Relaxed structures from a DFT study of Th at the coincidence interface of Ir(111) with two sheets of graphene

They can include metastable forms and reference structures, such as a clean host or a free molecule. Learned potentials proposed many of the starting structures, and made any amorphous part.

A periodic cell (C64Ir78Th), relaxed in r2SCAN+rVV10 with the first 45 atoms held:
143
Lattice="9.4881 2.3477 0 -6.7772 7.0431 0 0 0 21.2201" pbc="T T T"
C 3.05 2.923 15.639
C 5.421 3.511 15.639
C 4.066 3.901 15.63
C 3.727 5.27 15.639
C 1.017 0.967 15.684
C 3.389 1.554 15.655
C 5.76 2.142 15.655
C 0.678 2.336 15.676
C -0.678 2.728 15.681
C 8.132 2.728 15.684
C 1.695 3.314 15.655
C -1.017 4.097 15.677
C 7.792 4.097 15.676
C -2.373 4.488 15.678
C 6.437 4.489 15.655
C 1.356 4.683 15.658
C 0 5.075 15.678
C 2.372 5.661 15.655
C -2.712 5.858 15.677
C 6.098 5.858 15.658
C -4.067 6.249 15.681
C 4.743 6.248 15.655
C -0.339 6.445 15.677
C -1.695 6.837 15.678
C 2.033 7.031 15.676
C 0.677 7.423 15.681
C -4.405 7.619 15.676
C 4.404 7.618 15.676
C 3.049 8.009 15.684
C -2.033 8.207 15.658
C 0.338 8.793 15.676
C 2.71 9.379 15.696
Ir -1.356 2.334 19.129
Ir 1.353 2.339 19.13
Ir 4.063 2.337 19.133
Ir 6.775 2.333 19.13
Ir -2.71 4.682 19.129
Ir 0 4.686 19.129
Ir 2.712 4.686 19.133
Ir 5.422 4.681 19.133
Ir -4.069 7.033 19.129
Ir -1.358 7.031 19.129
Ir 1.357 7.033 19.129
Ir 4.069 7.032 19.13
Ir 2.71 9.379 19.128
Ir -0.003 1.559 0.073
Ir 2.707 1.559 0.067
Ir 5.421 1.56 0.069
Ir -1.358 3.905 0.069
Ir 1.351 3.906 0.072
Ir 4.065 3.908 0.07
Ir 6.777 3.905 0.069
Ir -5.424 6.252 0.068
Ir -2.713 6.252 0.072
Ir -0.003 6.257 0.078
Ir 2.707 6.253 0.08
Ir 5.421 6.253 0.068
Ir 1.355 8.601 0.076
Ir 1.355 0.781 2.257
Ir -2.713 3.126 2.27
Ir -0.006 3.127 2.266
Ir 2.708 3.126 2.259
Ir 5.419 3.129 2.263
Ir 8.129 3.13 2.263
Ir -4.066 5.47 2.26
Ir -1.36 5.473 2.266
Ir 1.345 5.469 2.271
Ir 4.067 5.47 2.263
Ir -2.714 7.823 2.257
Ir -0.003 7.829 2.269
Ir 2.714 7.82 2.266
Ir -1.364 2.344 4.495
Ir 1.349 2.346 4.488
Ir 4.063 2.346 4.483
Ir 6.771 2.341 4.472
Ir -2.717 4.687 4.494
Ir 0.003 4.693 4.475
Ir 2.719 4.692 4.482
Ir 5.422 4.695 4.494
Ir -1.368 7.037 4.48
Ir 1.352 7.042 4.477
Ir 4.07 7.049 4.455
Ir -4.086 7.05 4.46
Ir 2.699 9.383 4.463
Ir 2.711 6.272 6.643
Ir -0.027 1.578 6.676
Ir 2.704 1.564 6.672
Ir 5.425 1.555 6.659
Ir -1.376 3.904 6.708
Ir 1.352 3.925 6.666
Ir 4.091 3.929 6.685
Ir 6.774 3.935 6.733
Ir -2.737 6.236 6.657
Ir 5.432 6.248 6.728
Ir -5.441 6.256 6.652
Ir -0.005 6.259 6.653
Ir 1.345 8.606 6.66
Ir 1.344 0.798 8.846
Ir 5.356 3.087 8.844
Ir 8.196 3.091 8.837
Ir -4.077 5.547 8.831
Ir 1.329 5.499 8.838
Ir 3.984 5.454 8.842
Ir -1.363 5.563 8.82
Ir -2.728 7.807 8.847
Ir 2.723 7.798 8.833
Ir 0.014 7.882 8.842
Ir 0.066 3.106 8.869
Ir 2.746 3.115 8.853
Th -2.723 3.113 9.842
Ir -0.064 4.777 10.848
C 4.392 2.372 12.412
C 3.04 2.764 12.444
C 5.408 3.349 12.443
C -5.435 6.483 12.44
C -3.064 7.069 12.447
C -4.418 7.458 12.432
C -2.045 8.05 12.431
C 1.684 8.245 12.445
C 0.327 8.636 12.441
C 2.7 9.22 12.446
C -0.346 1.194 12.505
C 2.021 1.782 12.462
C 0.674 2.155 12.546
C 6.764 2.958 12.456
C 7.782 3.932 12.527
C 2.714 4.128 12.494
C -3.745 4.729 12.514
C 5.065 4.719 12.477
C 3.713 5.113 12.465
C -2.739 5.708 12.527
C 3.376 6.486 12.468
C 2.031 6.885 12.476
C 4.388 7.463 12.458
C -0.693 7.671 12.472
C -2.057 2.947 12.632
C 0.335 3.531 12.639
C 1.362 4.521 12.605
C -1.375 5.314 12.614
C 6.079 5.699 12.57
C 1.013 5.904 12.569
C -0.35 6.306 12.586
C -1.036 3.929 12.699

A periodic cell (C64Ir77Th), relaxed in r2SCAN+rVV10 with the first 45 atoms held:
142
Lattice="9.4881 2.3477 0 -6.7772 7.0431 0 0 0 21.2201" pbc="T T T"
C 3.05 2.923 15.639
C 5.421 3.511 15.639
C 4.066 3.901 15.63
C 3.727 5.27 15.639
C 1.017 0.967 15.684
C 3.389 1.554 15.655
C 5.76 2.142 15.655
C 0.678 2.336 15.676
C -0.678 2.728 15.681
C 8.132 2.728 15.684
C 1.695 3.314 15.655
C -1.017 4.097 15.677
C 7.792 4.097 15.676
C -2.373 4.488 15.678
C 6.437 4.489 15.655
C 1.356 4.683 15.658
C 0 5.075 15.678
C 2.372 5.661 15.655
C -2.712 5.858 15.677
C 6.098 5.858 15.658
C -4.067 6.249 15.681
C 4.743 6.248 15.655
C -0.339 6.445 15.677
C -1.695 6.837 15.678
C 2.033 7.031 15.676
C 0.677 7.423 15.681
C -4.405 7.619 15.676
C 4.404 7.618 15.676
C 3.049 8.009 15.684
C -2.033 8.207 15.658
C 0.338 8.793 15.676
C 2.71 9.379 15.696
Ir -1.356 2.334 19.129
Ir 1.353 2.339 19.13
Ir 4.063 2.337 19.133
Ir 6.775 2.333 19.13
Ir -2.71 4.682 19.129
Ir 0 4.686 19.129
Ir 2.712 4.686 19.133
Ir 5.422 4.681 19.133
Ir -4.069 7.033 19.129
Ir -1.358 7.031 19.129
Ir 1.357 7.033 19.129
Ir 4.069 7.032 19.13
Ir 2.71 9.379 19.128
Ir -0.001 1.556 0.074
Ir 2.709 1.556 0.081
Ir 5.42 1.552 0.081
Ir -1.356 3.902 0.085
Ir 1.353 3.9 0.078
Ir 4.067 3.901 0.082
Ir 6.776 3.903 0.079
Ir -2.71 6.25 0.078
Ir -0.002 6.249 0.073
Ir 2.712 6.249 0.082
Ir 5.423 6.248 0.074
Ir -5.422 6.252 0.082
Ir 1.353 8.597 0.082
Ir 1.354 0.776 2.283
Ir -2.71 3.118 2.281
Ir 0.001 3.121 2.282
Ir 2.712 3.12 2.282
Ir 5.422 3.118 2.281
Ir 8.134 3.101 2.259
Ir -4.083 5.476 2.259
Ir -1.357 5.468 2.281
Ir 1.371 5.477 2.259
Ir 4.07 5.466 2.281
Ir -2.712 7.816 2.282
Ir -0.003 7.812 2.283
Ir 2.711 7.815 2.283
Ir -1.354 2.313 4.478
Ir 1.345 2.346 4.515
Ir 4.065 2.335 4.513
Ir 6.773 2.325 4.514
Ir -2.73 4.693 4.478
Ir 0.019 4.696 4.479
Ir 2.721 4.684 4.515
Ir 5.436 4.687 4.514
Ir -4.072 7.038 4.516
Ir -1.358 7.016 4.515
Ir 1.357 7.038 4.507
Ir 4.059 7.028 4.507
Ir 2.717 9.373 4.507
Ir 0.039 1.486 6.705
Ir 5.398 1.522 6.727
Ir 2.697 1.589 6.727
Ir 6.738 3.833 6.713
Ir 1.434 3.901 6.716
Ir 4.107 3.895 6.728
Ir -5.41 6.213 6.731
Ir 5.344 6.246 6.703
Ir -2.748 6.315 6.715
Ir 0.039 6.314 6.708
Ir 2.676 6.255 6.73
Ir 1.38 8.621 6.729
Th -1.356 3.899 6.966
Ir 1.369 0.743 8.9
Ir 2.73 3.112 8.912
Ir 5.415 3.109 8.911
Ir 8.143 3.154 8.91
Ir -4.042 5.439 8.912
Ir 1.323 5.458 8.915
Ir 4.04 5.468 8.904
Ir -2.712 7.829 8.91
Ir 0.015 7.839 8.904
Ir 2.71 7.814 8.891
Ir 0.096 3.064 9.144
Ir -1.353 5.569 9.148
Ir -2.799 3.072 9.152
C 4.414 2.514 12.345
C 3.058 2.905 12.344
C 2.72 4.275 12.346
C 3.737 5.254 12.343
C -0.33 1.339 12.404
C 2.041 1.927 12.369
C 0.686 2.317 12.384
C -2.023 3.1 12.383
C 6.787 3.1 12.379
C 5.431 3.492 12.35
C 0.347 3.688 12.373
C -1.008 4.078 12.384
C 7.803 4.077 12.398
C 1.365 4.666 12.36
C -3.719 4.863 12.37
C 5.092 4.862 12.35
C -1.346 5.448 12.361
C -2.703 5.841 12.37
C 6.109 5.84 12.364
C 1.027 6.036 12.363
C -0.329 6.427 12.364
C -5.413 6.623 12.39
C 3.398 6.624 12.365
C 2.043 7.015 12.373
C -3.041 7.21 12.363
C -4.397 7.601 12.376
C 4.414 7.602 12.377
C -0.668 7.796 12.361
C -2.024 8.188 12.354
C 1.705 8.383 12.389
C 0.349 8.774 12.378
C 2.72 9.361 12.402

A slab (C64Ir77Th), relaxed in r2SCAN+rVV10 with the first 45 atoms held:
142
Lattice="9.4881 2.3477 0 -6.7772 7.0431 0 0 0 30.78" pbc="T T F"
C 3.389 1.554 9.831
C 5.76 2.142 9.831
C 3.05 2.923 9.815
C 1.695 3.314 9.831
C 5.421 3.511 9.815
C 4.066 3.901 9.806
C 6.437 4.489 9.831
C 1.356 4.683 9.834
C 3.727 5.27 9.815
C 2.372 5.661 9.831
C 6.098 5.858 9.834
C 4.743 6.248 9.831
C -2.033 8.207 9.834
C 1.017 0.967 9.86
C 0.678 2.336 9.852
C -0.678 2.728 9.856
C 8.132 2.728 9.86
C -1.017 4.097 9.853
C 7.792 4.097 9.852
C -2.373 4.488 9.854
C 0 5.075 9.854
C -2.712 5.858 9.853
C -4.067 6.249 9.856
C -0.339 6.445 9.853
C -1.695 6.837 9.854
C 2.033 7.031 9.852
C 0.677 7.423 9.856
C -4.405 7.619 9.852
C 4.404 7.618 9.852
C 3.049 8.009 9.86
C 0.338 8.793 9.852
C 2.71 9.379 9.871
Ir -1.356 2.334 13.305
Ir 1.353 2.339 13.306
Ir 4.063 2.337 13.309
Ir 6.775 2.333 13.306
Ir -2.71 4.682 13.305
Ir 0 4.686 13.305
Ir 2.712 4.686 13.309
Ir 5.422 4.681 13.309
Ir -4.069 7.033 13.305
Ir -1.358 7.031 13.305
Ir 1.357 7.033 13.305
Ir 4.069 7.032 13.306
Ir 2.71 9.379 13.304
C -0.301 1.354 6.485
C -1.657 1.745 6.484
C 2.071 1.941 6.482
C 0.716 2.332 6.484
C 4.443 2.528 6.48
C 3.087 2.919 6.48
C -1.995 3.115 6.484
C 6.815 3.115 6.483
C -3.351 3.506 6.482
C 5.459 3.506 6.48
C 0.377 3.702 6.484
C -0.979 4.093 6.485
C 2.749 4.289 6.48
C 1.393 4.68 6.482
C -3.69 4.876 6.483
C 5.121 4.876 6.48
C -5.045 5.267 6.484
C 3.765 5.267 6.48
C -1.318 5.463 6.484
C -2.673 5.854 6.484
C 1.054 6.05 6.483
C -0.301 6.441 6.484
C -5.384 6.637 6.485
C 3.426 6.637 6.482
C -6.74 7.028 6.486
C 2.071 7.028 6.484
C -3.012 7.224 6.483
C -4.368 7.615 6.484
C -0.64 7.81 6.484
C -1.996 8.202 6.482
C 1.732 8.397 6.485
C 0.377 8.789 6.484
Ir 0 1.553 15.476
Ir 2.709 1.556 15.483
Ir 5.421 1.552 15.483
Ir -1.355 3.902 15.473
Ir 1.357 3.905 15.475
Ir 4.069 3.902 15.484
Ir 6.779 3.899 15.475
Ir -5.423 6.251 15.475
Ir -2.714 6.25 15.474
Ir 0.001 6.251 15.474
Ir 2.712 6.251 15.475
Ir 5.421 6.25 15.475
Ir 1.356 8.597 15.475
Ir 1.351 0.772 17.679
Ir -2.711 3.121 17.672
Ir -0.002 3.121 17.672
Ir 2.71 3.128 17.682
Ir 5.428 3.116 17.682
Ir 8.135 3.118 17.676
Ir -4.07 5.467 17.676
Ir -1.356 5.467 17.671
Ir 1.355 5.472 17.675
Ir 4.067 5.472 17.679
Ir -2.718 7.812 17.682
Ir 0.002 7.813 17.678
Ir 2.71 7.816 17.685
Ir -1.355 2.335 19.902
Ir 1.351 2.327 19.898
Ir 4.067 2.337 19.896
Ir 6.775 2.341 19.891
Ir -2.712 4.685 19.902
Ir 0.002 4.685 19.902
Ir 2.709 4.68 19.892
Ir 5.417 4.694 19.897
Ir -4.06 7.032 19.891
Ir -1.345 7.033 19.898
Ir 1.361 7.034 19.914
Ir 4.062 7.036 19.914
Ir 2.711 9.373 19.916
Ir -0.002 1.523 22.111
Ir 2.718 1.554 22.086
Ir 5.42 1.562 22.086
Ir -1.356 3.902 22.101
Ir 1.365 3.894 22.084
Ir 4.062 3.898 22.087
Ir 6.765 3.899 22.084
Ir -2.708 6.264 22.084
Ir 0.03 6.265 22.111
Ir 5.395 6.268 22.111
Ir -5.438 6.242 22.16
Ir 2.713 6.268 22.158
Ir 1.37 8.588 22.159
Ir 1.372 0.848 24.275
Ir -2.717 3.135 24.277
Ir -0.008 3.107 24.278
Ir 2.726 3.149 24.268
Ir 5.439 3.094 24.269
Ir 8.13 3.19 24.275
Ir -4.005 5.436 24.276
Ir 1.297 5.432 24.276
Ir 4.125 5.418 24.275
Ir -1.339 5.466 24.277
Ir -2.741 7.815 24.268
Ir -0.072 7.792 24.275
Th 2.712 7.817 25.176

A slab (C64Ir78Th), relaxed in r2SCAN+rVV10 with the first 45 atoms held:
143
Lattice="9.4881 2.3477 0 -6.7772 7.0431 0 0 0 30.78" pbc="T T F"
C 3.389 1.554 9.831
C 5.76 2.142 9.831
C 3.05 2.923 9.815
C 1.695 3.314 9.831
C 5.421 3.511 9.815
C 4.066 3.901 9.806
C 6.437 4.489 9.831
C 1.356 4.683 9.834
C 3.727 5.27 9.815
C 2.372 5.661 9.831
C 6.098 5.858 9.834
C 4.743 6.248 9.831
C -2.033 8.207 9.834
C 1.017 0.967 9.86
C 0.678 2.336 9.852
C -0.678 2.728 9.856
C 8.132 2.728 9.86
C -1.017 4.097 9.853
C 7.792 4.097 9.852
C -2.373 4.488 9.854
C 0 5.075 9.854
C -2.712 5.858 9.853
C -4.067 6.249 9.856
C -0.339 6.445 9.853
C -1.695 6.837 9.854
C 2.033 7.031 9.852
C 0.677 7.423 9.856
C -4.405 7.619 9.852
C 4.404 7.618 9.852
C 3.049 8.009 9.86
C 0.338 8.793 9.852
C 2.71 9.379 9.871
Ir -1.356 2.334 13.305
Ir 1.353 2.339 13.306
Ir 4.063 2.337 13.309
Ir 6.775 2.333 13.306
Ir -2.71 4.682 13.305
Ir 0 4.686 13.305
Ir 2.712 4.686 13.309
Ir 5.422 4.681 13.309
Ir -4.069 7.033 13.305
Ir -1.358 7.031 13.305
Ir 1.357 7.033 13.305
Ir 4.069 7.032 13.306
Ir 2.71 9.379 13.304
Th -4.081 6.25 4.352
C -0.356 1.361 6.489
C 2.017 1.956 6.494
C 0.662 2.341 6.488
C 4.394 2.537 6.481
C 3.036 2.929 6.482
C -2.045 3.116 6.487
C 6.764 3.12 6.47
C 5.41 3.51 6.47
C 0.327 3.709 6.475
C -1.027 4.096 6.488
C 7.779 4.097 6.476
C 2.695 4.295 6.47
C 1.342 4.685 6.47
C 5.07 4.876 6.482
C 3.712 5.269 6.482
C -1.359 5.465 6.497
C 6.089 5.848 6.494
C 1.003 6.053 6.475
C -0.348 6.446 6.489
C 3.368 6.635 6.495
C 2.016 7.031 6.488
C -0.687 7.817 6.487
C -2.039 8.214 6.494
C 1.676 8.402 6.49
C 0.325 8.795 6.476
C 2.688 9.384 6.5
C 2.356 0.586 6.576
C -3.739 4.872 6.575
C -2.714 5.857 6.581
C -5.445 6.644 6.582
C -3.056 7.235 6.578
C 4.384 7.613 6.58
Ir 0 1.554 15.477
Ir 2.71 1.554 15.477
Ir 5.422 1.554 15.477
Ir -1.355 3.902 15.476
Ir 1.355 3.903 15.477
Ir 4.067 3.902 15.478
Ir 6.779 3.902 15.477
Ir -2.711 6.25 15.476
Ir -5.422 6.25 15.477
Ir 0.001 6.251 15.476
Ir 2.712 6.251 15.477
Ir 5.423 6.25 15.477
Ir 1.356 8.598 15.477
Ir 1.356 0.773 17.679
Ir -2.71 3.121 17.678
Ir 0 3.121 17.678
Ir 2.711 3.121 17.678
Ir 5.422 3.121 17.678
Ir 8.133 3.121 17.679
Ir -4.066 5.469 17.678
Ir -1.355 5.469 17.677
Ir 1.356 5.469 17.678
Ir 4.067 5.469 17.678
Ir -2.71 7.816 17.678
Ir 0.001 7.816 17.678
Ir 2.711 7.816 17.679
Ir -1.353 2.337 19.904
Ir 1.358 2.337 19.904
Ir 4.069 2.337 19.904
Ir 6.78 2.337 19.904
Ir -2.708 4.684 19.904
Ir 0.002 4.684 19.904
Ir 2.713 4.685 19.904
Ir 5.424 4.684 19.904
Ir -4.064 7.032 19.904
Ir -1.353 7.032 19.904
Ir 1.358 7.032 19.904
Ir 4.069 7.032 19.904
Ir 2.713 9.38 19.905
Ir 0.002 1.556 22.108
Ir 2.713 1.555 22.108
Ir 5.424 1.555 22.108
Ir -1.353 3.903 22.108
Ir 1.358 3.903 22.108
Ir 4.069 3.903 22.107
Ir 6.779 3.903 22.108
Ir -5.419 6.251 22.108
Ir -2.708 6.251 22.108
Ir 0.002 6.251 22.108
Ir 2.713 6.251 22.108
Ir 5.424 6.251 22.107
Ir 1.358 8.598 22.108
Ir 1.359 0.774 24.275
Ir -2.708 3.122 24.276
Ir 0.003 3.122 24.276
Ir 2.714 3.122 24.276
Ir 5.425 3.122 24.275
Ir 8.136 3.122 24.275
Ir -4.063 5.469 24.276
Ir -1.352 5.47 24.276
Ir 1.359 5.47 24.275
Ir 4.07 5.469 24.275
Ir -2.708 7.817 24.276
Ir 0.003 7.817 24.275
Ir 2.714 7.817 24.275

A slab (C64Ir78Th), relaxed in r2SCAN+rVV10 with the first 45 atoms held:
143
Lattice="9.4881 2.3477 0 -6.7772 7.0431 0 0 0 30.78" pbc="T T F"
C 3.389 1.554 9.831
C 5.76 2.142 9.831
C 3.05 2.923 9.815
C 1.695 3.314 9.831
C 5.421 3.511 9.815
C 4.066 3.901 9.806
C 6.437 4.489 9.831
C 1.356 4.683 9.834
C 3.727 5.27 9.815
C 2.372 5.661 9.831
C 6.098 5.858 9.834
C 4.743 6.248 9.831
C -2.033 8.207 9.834
C 1.017 0.967 9.86
C 0.678 2.336 9.852
C -0.678 2.728 9.856
C 8.132 2.728 9.86
C -1.017 4.097 9.853
C 7.792 4.097 9.852
C -2.373 4.488 9.854
C 0 5.075 9.854
C -2.712 5.858 9.853
C -4.067 6.249 9.856
C -0.339 6.445 9.853
C -1.695 6.837 9.854
C 2.033 7.031 9.852
C 0.677 7.423 9.856
C -4.405 7.619 9.852
C 4.404 7.618 9.852
C 3.049 8.009 9.86
C 0.338 8.793 9.852
C 2.71 9.379 9.871
Ir -1.356 2.334 13.305
Ir 1.353 2.339 13.306
Ir 4.063 2.337 13.309
Ir 6.775 2.333 13.306
Ir -2.71 4.682 13.305
Ir 0 4.686 13.305
Ir 2.712 4.686 13.309
Ir 5.422 4.681 13.309
Ir -4.069 7.033 13.305
Ir -1.358 7.031 13.305
Ir 1.357 7.033 13.305
Ir 4.069 7.032 13.306
Ir 2.71 9.379 13.304
Th 4.07 3.887 4.34
C -0.335 1.342 6.475
C 2.03 1.924 6.491
C 0.678 2.32 6.485
C -2.025 3.106 6.484
C 6.791 3.102 6.491
C 0.339 3.691 6.484
C -1.013 4.084 6.474
C 7.802 4.083 6.485
C 1.35 4.673 6.491
C -3.721 4.869 6.484
C -1.351 5.452 6.47
C -2.705 5.843 6.474
C 6.111 5.851 6.491
C 1.017 6.041 6.484
C -0.336 6.429 6.474
C -5.42 6.627 6.475
C 3.39 6.637 6.491
C 2.035 7.021 6.485
C -3.045 7.209 6.484
C -4.403 7.601 6.484
C 4.409 7.609 6.485
C -0.672 7.796 6.484
C -2.026 8.18 6.49
C 1.7 8.389 6.475
C 0.346 8.776 6.484
C 2.715 9.365 6.472
C 4.412 2.509 6.563
C 3.046 2.903 6.569
C 5.436 3.494 6.569
C 2.706 4.281 6.568
C 5.095 4.872 6.568
C 3.729 5.266 6.564
Ir 0 1.554 15.477
Ir 2.71 1.554 15.477
Ir 5.422 1.554 15.477
Ir -1.355 3.902 15.476
Ir 1.355 3.902 15.477
Ir 4.067 3.902 15.478
Ir 6.778 3.902 15.477
Ir -2.711 6.25 15.476
Ir -5.422 6.25 15.477
Ir 0 6.251 15.476
Ir 2.711 6.251 15.477
Ir 5.422 6.25 15.477
Ir 1.356 8.598 15.477
Ir 1.355 0.773 17.679
Ir -2.711 3.121 17.678
Ir -0.001 3.121 17.678
Ir 2.71 3.121 17.679
Ir 5.422 3.121 17.679
Ir 8.133 3.121 17.679
Ir -4.067 5.469 17.678
Ir -1.356 5.469 17.678
Ir 1.355 5.469 17.678
Ir 4.066 5.469 17.679
Ir -2.711 7.816 17.678
Ir 0 7.816 17.678
Ir 2.711 7.816 17.679
Ir -1.354 2.336 19.904
Ir 1.357 2.337 19.905
Ir 4.067 2.336 19.904
Ir 6.779 2.336 19.904
Ir -2.709 4.684 19.904
Ir 0.001 4.684 19.904
Ir 2.712 4.684 19.904
Ir 5.423 4.684 19.904
Ir -4.065 7.032 19.904
Ir -1.354 7.032 19.904
Ir 1.357 7.032 19.904
Ir 4.068 7.032 19.904
Ir 2.712 9.38 19.905
Ir 0.001 1.555 22.108
Ir 2.712 1.555 22.108
Ir 5.423 1.555 22.108
Ir -1.355 3.903 22.108
Ir 1.356 3.903 22.108
Ir 4.067 3.903 22.108
Ir 6.778 3.903 22.108
Ir -5.421 6.25 22.108
Ir -2.71 6.25 22.108
Ir 0.001 6.25 22.108
Ir 2.712 6.25 22.108
Ir 5.423 6.25 22.108
Ir 1.356 8.598 22.108
Ir 1.357 0.774 24.276
Ir -2.709 3.121 24.276
Ir 0.002 3.121 24.276
Ir 2.712 3.122 24.276
Ir 5.423 3.121 24.276
Ir 8.134 3.121 24.276
Ir -4.065 5.469 24.276
Ir -1.354 5.469 24.276
Ir 1.357 5.469 24.276
Ir 4.068 5.469 24.276
Ir -2.709 7.817 24.276
Ir 0.002 7.817 24.276
Ir 2.712 7.817 24.276

A slab (C64Ir78), relaxed in r2SCAN+rVV10 with the first 45 atoms held:
142
Lattice="9.4881 2.3477 0 -6.7772 7.0431 0 0 0 30.78" pbc="T T F"
C 3.389 1.554 9.831
C 5.76 2.142 9.831
C 3.05 2.923 9.815
C 1.695 3.314 9.831
C 5.421 3.511 9.815
C 4.066 3.901 9.806
C 6.437 4.489 9.831
C 1.356 4.683 9.834
C 3.727 5.27 9.815
C 2.372 5.661 9.831
C 6.098 5.858 9.834
C 4.743 6.248 9.831
C -2.033 8.207 9.834
C 1.017 0.967 9.86
C 0.678 2.336 9.852
C -0.678 2.728 9.856
C 8.132 2.728 9.86
C -1.017 4.097 9.853
C 7.792 4.097 9.852
C -2.373 4.488 9.854
C 0 5.075 9.854
C -2.712 5.858 9.853
C -4.067 6.249 9.856
C -0.339 6.445 9.853
C -1.695 6.837 9.854
C 2.033 7.031 9.852
C 0.677 7.423 9.856
C -4.405 7.619 9.852
C 4.404 7.618 9.852
C 3.049 8.009 9.86
C 0.338 8.793 9.852
C 2.71 9.379 9.871
Ir -1.356 2.334 13.305
Ir 1.353 2.339 13.306
Ir 4.063 2.337 13.309
Ir 6.775 2.333 13.306
Ir -2.71 4.682 13.305
Ir 0 4.686 13.305
Ir 2.712 4.686 13.309
Ir 5.422 4.681 13.309
Ir -4.069 7.033 13.305
Ir -1.358 7.031 13.305
Ir 1.357 7.033 13.305
Ir 4.069 7.032 13.306
Ir 2.71 9.379 13.304
C -0.253 1.305 6.483
C -1.609 1.696 6.482
C 2.119 1.892 6.479
C 0.763 2.283 6.481
C 4.491 2.479 6.475
C 3.136 2.87 6.475
C -1.947 3.066 6.481
C 6.863 3.066 6.479
C -3.303 3.457 6.479
C 5.507 3.457 6.475
C 0.424 3.653 6.48
C -0.931 4.044 6.482
C 2.797 4.24 6.474
C 1.441 4.631 6.478
C -3.642 4.827 6.48
C 5.169 4.827 6.475
C -4.997 5.218 6.481
C 3.813 5.218 6.475
C -1.27 5.414 6.482
C -2.625 5.805 6.482
C 1.102 6.001 6.48
C -0.253 6.392 6.482
C -5.336 6.588 6.483
C 3.474 6.587 6.479
C -6.692 6.979 6.484
C 2.119 6.979 6.481
C -2.964 7.174 6.48
C -4.319 7.566 6.481
C -0.592 7.761 6.481
C -1.947 8.152 6.479
C 1.78 8.348 6.483
C 0.425 8.739 6.482
Ir 0 1.554 15.477
Ir 2.71 1.555 15.477
Ir 5.422 1.555 15.476
Ir -1.355 3.902 15.475
Ir 1.355 3.903 15.476
Ir 4.066 3.903 15.478
Ir 6.778 3.902 15.477
Ir -5.422 6.251 15.477
Ir -2.712 6.25 15.475
Ir 0 6.251 15.475
Ir 2.711 6.252 15.477
Ir 5.422 6.251 15.476
Ir 1.356 8.598 15.477
Ir 1.355 0.774 17.678
Ir -2.711 3.121 17.677
Ir -0.001 3.121 17.678
Ir 2.71 3.121 17.678
Ir 5.421 3.121 17.678
Ir 8.132 3.121 17.678
Ir -4.067 5.469 17.678
Ir -1.356 5.469 17.677
Ir 1.355 5.469 17.677
Ir 4.066 5.469 17.678
Ir -2.711 7.817 17.677
Ir 0 7.817 17.678
Ir 2.711 7.817 17.678
Ir -1.354 2.337 19.904
Ir 1.356 2.337 19.904
Ir 4.067 2.337 19.904
Ir 6.778 2.337 19.904
Ir -2.71 4.685 19.903
Ir 0.001 4.685 19.903
Ir 2.712 4.685 19.904
Ir 5.423 4.685 19.904
Ir -4.065 7.033 19.904
Ir -1.354 7.033 19.903
Ir 1.357 7.033 19.904
Ir 4.068 7.033 19.904
Ir 2.712 9.38 19.904
Ir 0.001 1.556 22.107
Ir 2.712 1.556 22.107
Ir 5.422 1.556 22.107
Ir -1.355 3.904 22.107
Ir 1.356 3.904 22.107
Ir 4.067 3.904 22.107
Ir 6.778 3.904 22.107
Ir -5.421 6.251 22.107
Ir -2.71 6.251 22.107
Ir 0.001 6.251 22.107
Ir 2.711 6.251 22.107
Ir 5.422 6.251 22.107
Ir 1.356 8.599 22.107
Ir 1.357 0.775 24.275
Ir -2.709 3.122 24.275
Ir 0.001 3.123 24.275
Ir 2.712 3.122 24.275
Ir 5.423 3.122 24.275
Ir 8.134 3.122 24.275
Ir -4.065 5.47 24.275
Ir -1.354 5.47 24.275
Ir 1.357 5.47 24.275
Ir 4.068 5.47 24.275
Ir -2.709 7.818 24.275
Ir 0.001 7.818 24.275
Ir 2.712 7.818 24.275
